Relaxed structures from a DFT study of interstitial H in amorphous In-Ga-Zn oxide (In:Ga:Zn = 3:1:1)

They can include metastable forms and reference structures, such as a clean host or a free molecule. Learned potentials proposed many of the starting structures, and made any amorphous part.

A periodic cell (Ga14HIn42O98Zn14, charge -1), relaxed in r2SCAN:
169
Lattice="12.9744 0 0 0 12.9744 0 0 0 12.9744" pbc="T T T"
Ga 11.963 4.298 0.021
O 9.011 6.658 0.009
O 3.078 7.893 0.083
O 1.529 0.857 0.4
O 4.53 0.373 0.62
In 3.316 2.02 0.607
O 11.888 2.469 0.629
O 5.178 3.205 0.629
O 10.081 4.241 0.599
In 1.399 6.723 0.585
O 8.028 1.558 0.685
In 10.475 11.758 0.772
O 0.215 5.062 1.135
O 12.344 10.672 1.073
O 5.961 7.516 1.236
In 1.022 12.025 1.19
In 9.924 2.215 1.342
Zn 4.995 5.111 1.313
In 6.361 9.662 1.429
O 2.445 10.596 1.393
Zn 8.989 5.457 1.649
O 11.283 7.556 1.642
In 6.955 2.952 1.81
O 6.935 5.049 1.816
Zn 4.031 7.613 1.812
O 3.3 5.78 1.899
O 9.51 10.464 2.134
H 12.694 2.405 2.191
O 6.786 11.62 2.237
O 10.278 0.288 2.255
Zn 12.175 6.056 2.527
O 0.861 7.41 2.544
In 12.574 9.083 2.496
In 5.266 12.921 2.453
O 2.843 2.433 2.559
O 4.446 9.306 2.683
O 8.838 3.117 2.921
Zn 6.944 6.834 2.929
O 12.8 2.194 3.142
O 8.95 6.632 3.139
O 5.901 1.766 3.163
Ga 3.068 10.484 3.187
In 8.625 12.039 3.241
O 0.546 12.57 3.167
In 2.416 4.3 3.341
O 7.163 8.92 3.255
O 3.505 12.348 3.394
In 9.261 8.851 3.581
Zn 11.683 0.558 3.654
O 1.285 9.982 3.836
In 1.929 1.063 3.88
O 11.48 5.05 3.983
O 11.341 8.845 4.137
Zn 1.555 6.556 4.181
Zn 5.338 8.756 4.382
Ga 5.154 2.499 4.648
O 4.286 4.11 4.551
O 8.345 0.505 4.71
O 6.007 6.831 4.666
O 3.255 7.428 4.777
O 8.976 10.649 4.845
Ga 0.379 11.378 4.821
In 8.966 2.504 4.914
In 12.474 3.486 4.9
In 9.821 5.918 4.927
O 11.622 12.007 4.947
O 1.505 2.875 4.992
O 11.019 1.916 5.061
O 3.753 10.27 5.114
O 3.829 1.387 5.285
Zn 4.107 12.388 5.372
O 9.068 7.823 5.538
In 4.345 5.884 5.633
O 1.602 12.556 5.606
In 2.139 8.97 5.735
O 6.64 2.565 5.779
O 8.573 4.465 5.802
Zn 7.376 10.587 5.834
O 0.725 7.298 5.893
O 5.962 11.951 5.884
In 11.784 8.266 6.049
O 6.218 9.099 6.276
O 0.355 10.051 6.321
In 7.274 7.288 6.38
In 10.261 11.337 6.389
In 7.316 0.526 6.567
In 2.813 2.819 6.581
O 11.135 6.341 6.581
Ga 7.023 4.082 6.782
O 2.659 5.087 6.912
In 11.314 1.435 7.119
O 12.326 3.31 7.053
O 5.952 5.63 7.088
In 4.779 10.339 7.145
O 9.145 1.807 7.151
Zn 0.914 5.958 7.277
O 8.359 11.687 7.314
Ga 1.969 12.683 7.4
O 3.203 9.047 7.549
O 10.888 9.582 7.477
O 3.757 12.187 7.499
O 1.717 1.471 7.729
O 4.46 3.356 7.752
O 11.429 12.429 7.851
O 8.137 6.738 8.233
In 12.765 10.341 8.344
O 6.416 0.83 8.442
In 10.175 6.265 8.386
O 7.224 3.626 8.565
Ga 3.457 4.808 8.656
O 1.351 11.627 8.799
O 12.857 5.708 8.851
O 5.788 10.707 9.035
Ga 5.599 2.532 9.123
In 9.118 2.551 9.149
In 12.335 3.714 9.138
Ga 2.576 8.4 9.103
O 3.126 6.618 9.215
O 11.33 1.846 9.277
In 6.629 5.743 9.341
O 0.755 8.619 9.283
Zn 10.108 9.317 9.33
In 7.711 11.84 9.301
In 4.787 12.662 9.332
O 1.937 3.854 9.398
O 10.24 4.454 9.402
Zn 2.285 1.92 9.539
O 4.099 1.548 9.774
O 10.852 7.633 9.765
O 8.989 0.394 9.911
O 4.833 4.683 9.949
O 8.486 10.031 10.045
In 11.01 12.802 10.027
O 11.555 10.698 10.062
O 1.014 0.821 10.507
In 12.791 7.019 10.468
Ga 1.775 12.14 10.549
O 5.885 7.471 10.56
O 3.552 8.965 10.59
In 5.793 9.526 10.797
O 3.548 11.865 10.878
O 6.232 2.574 10.953
O 6.463 12.527 10.97
O 7.59 5.378 11.109
O 9.171 2.703 11.236
Ga 1.732 4.223 11.203
In 3.844 6.822 11.231
O 12.96 3.543 11.385
In 9.472 4.773 11.519
O 1.714 6.01 11.541
In 7.745 1.151 11.648
Ga 5.067 3.794 11.732
O 11.4 5.84 11.892
In 12.332 10.022 11.913
Ga 8.795 10.06 11.896
O 1.207 10.995 11.89
O 3.125 3.337 11.972
O 11.664 12.72 12.084
In 12.92 1.444 12.157
Zn 5.026 12.23 12.219
O 12.949 8.06 12.316
O 10.398 9.199 12.287
O 5.068 5.588 12.388
In 6.965 6.881 12.446
O 7.322 9.122 12.437
O 8.952 11.8 12.381
In 2.981 9.91 12.451
O 5.044 10.31 12.684
Ga 10.716 7.43 12.883

A periodic cell (Ga14HIn42O98Zn14, charge -1), relaxed in HSE06:
169
Lattice="12.9744 0 0 0 12.9744 0 0 0 12.9744" pbc="T T T"
Ga 11.95 4.299 0.007
O 8.976 6.665 0.041
O 3.065 7.891 0.087
O 1.516 0.846 0.411
O 4.521 0.371 0.622
O 8.033 1.59 0.648
In 3.305 2.012 0.618
O 11.871 2.472 0.612
O 5.172 3.192 0.621
O 10.068 4.238 0.578
In 1.373 6.738 0.572
In 10.479 11.749 0.792
O 0.192 5.082 1.11
O 12.351 10.671 1.077
O 5.968 7.512 1.222
In 1.025 12.026 1.214
In 9.922 2.21 1.334
Zn 5 5.101 1.293
In 6.349 9.655 1.423
O 2.45 10.614 1.397
Zn 8.957 5.438 1.65
O 11.309 7.552 1.619
In 6.947 2.937 1.801
O 6.925 5.022 1.844
Zn 4.031 7.6 1.806
O 3.316 5.77 1.903
H 12.659 2.418 2.196
O 9.55 10.467 2.184
O 6.791 11.613 2.241
O 10.268 0.285 2.251
In 5.275 12.912 2.437
Zn 12.18 6.047 2.533
O 0.859 7.425 2.533
In 12.555 9.075 2.506
O 2.813 2.429 2.555
O 4.444 9.303 2.675
O 8.832 3.085 2.907
Zn 6.954 6.84 2.928
O 5.889 1.758 3.148
O 12.753 2.201 3.14
O 8.963 6.626 3.142
O 7.169 8.924 3.234
Ga 3.073 10.48 3.191
O 0.572 12.587 3.181
In 2.405 4.299 3.335
In 8.624 12.022 3.258
O 3.54 12.333 3.403
In 9.249 8.853 3.612
Zn 11.678 0.551 3.661
O 1.289 9.988 3.839
In 1.956 1.055 3.898
O 11.495 5.063 4.019
O 11.335 8.805 4.144
Zn 1.553 6.559 4.179
Zn 5.337 8.772 4.383
Ga 5.159 2.49 4.643
O 4.278 4.092 4.551
O 8.339 0.498 4.714
O 5.984 6.848 4.653
O 3.244 7.421 4.803
Ga 0.401 11.38 4.832
In 8.963 2.493 4.896
In 12.471 3.47 4.899
In 9.821 5.924 4.933
O 8.981 10.653 4.874
O 1.486 2.829 5.006
O 11.642 11.994 4.955
O 11.006 1.914 5.076
O 3.768 10.251 5.119
O 3.836 1.383 5.281
Zn 4.124 12.378 5.382
O 9.021 7.805 5.53
In 4.34 5.868 5.608
O 1.631 12.542 5.614
In 2.154 8.966 5.747
O 6.643 2.559 5.768
O 8.58 4.449 5.775
O 0.728 7.306 5.911
Zn 7.395 10.593 5.894
O 5.974 11.951 5.918
In 11.809 8.271 6.056
O 6.223 9.105 6.294
O 0.384 10.05 6.329
In 7.237 7.284 6.367
In 10.278 11.35 6.399
In 7.326 0.527 6.578
In 2.815 2.816 6.571
O 11.098 6.382 6.598
Ga 7.034 4.077 6.764
O 2.668 5.081 6.913
O 5.947 5.612 7.047
In 11.29 1.456 7.13
O 12.315 3.306 7.054
O 9.135 1.818 7.157
In 4.787 10.334 7.163
Zn 0.936 5.963 7.29
O 8.379 11.705 7.34
Ga 1.988 12.682 7.406
O 10.925 9.605 7.464
O 3.768 12.168 7.515
O 3.213 9.052 7.561
O 1.756 1.466 7.731
O 4.45 3.347 7.742
O 11.406 12.462 7.854
O 8.092 6.73 8.213
In 12.799 10.325 8.349
O 6.424 0.838 8.44
In 10.116 6.282 8.378
O 7.223 3.635 8.547
Ga 3.458 4.799 8.653
O 1.341 11.646 8.802
O 12.897 5.691 8.876
Ga 5.595 2.545 9.111
In 9.113 2.564 9.136
In 12.303 3.73 9.129
Ga 2.587 8.387 9.107
O 5.799 10.708 9.058
O 3.144 6.612 9.227
O 11.318 1.863 9.282
In 6.611 5.738 9.336
O 0.766 8.599 9.254
Zn 10.148 9.343 9.325
In 7.722 11.846 9.325
In 4.805 12.672 9.325
O 1.96 3.851 9.411
O 10.231 4.474 9.38
Zn 2.301 1.921 9.543
O 10.857 7.634 9.719
O 4.119 1.547 9.769
O 8.993 0.398 9.931
O 4.847 4.665 9.927
O 8.531 10.056 10.04
In 11.007 12.81 10.025
O 11.596 10.708 10.062
O 1.04 0.826 10.533
In 12.77 7.028 10.451
O 5.858 7.477 10.563
O 3.535 8.961 10.606
Ga 1.78 12.139 10.554
In 5.748 9.522 10.802
O 6.229 2.601 10.941
O 3.557 11.873 10.852
O 6.471 12.555 10.975
O 7.632 5.457 11.069
O 9.138 2.735 11.199
Ga 1.725 4.221 11.203
In 3.828 6.819 11.247
O 12.953 3.547 11.384
In 9.465 4.776 11.509
In 7.721 1.198 11.623
O 1.733 5.997 11.558
Ga 5.038 3.781 11.728
O 11.368 5.856 11.886
Ga 8.804 10.041 11.888
In 12.34 10.016 11.919
O 1.216 10.985 11.886
O 3.111 3.32 11.981
O 11.655 12.738 12.072
In 12.923 1.441 12.163
Zn 5.012 12.235 12.205
O 0.024 8.072 12.269
O 10.409 9.169 12.264
O 5.075 5.578 12.362
In 6.956 6.902 12.425
O 7.306 9.134 12.415
O 8.975 11.755 12.413
In 2.968 9.899 12.469
O 5.027 10.31 12.681
Ga 10.674 7.415 12.895
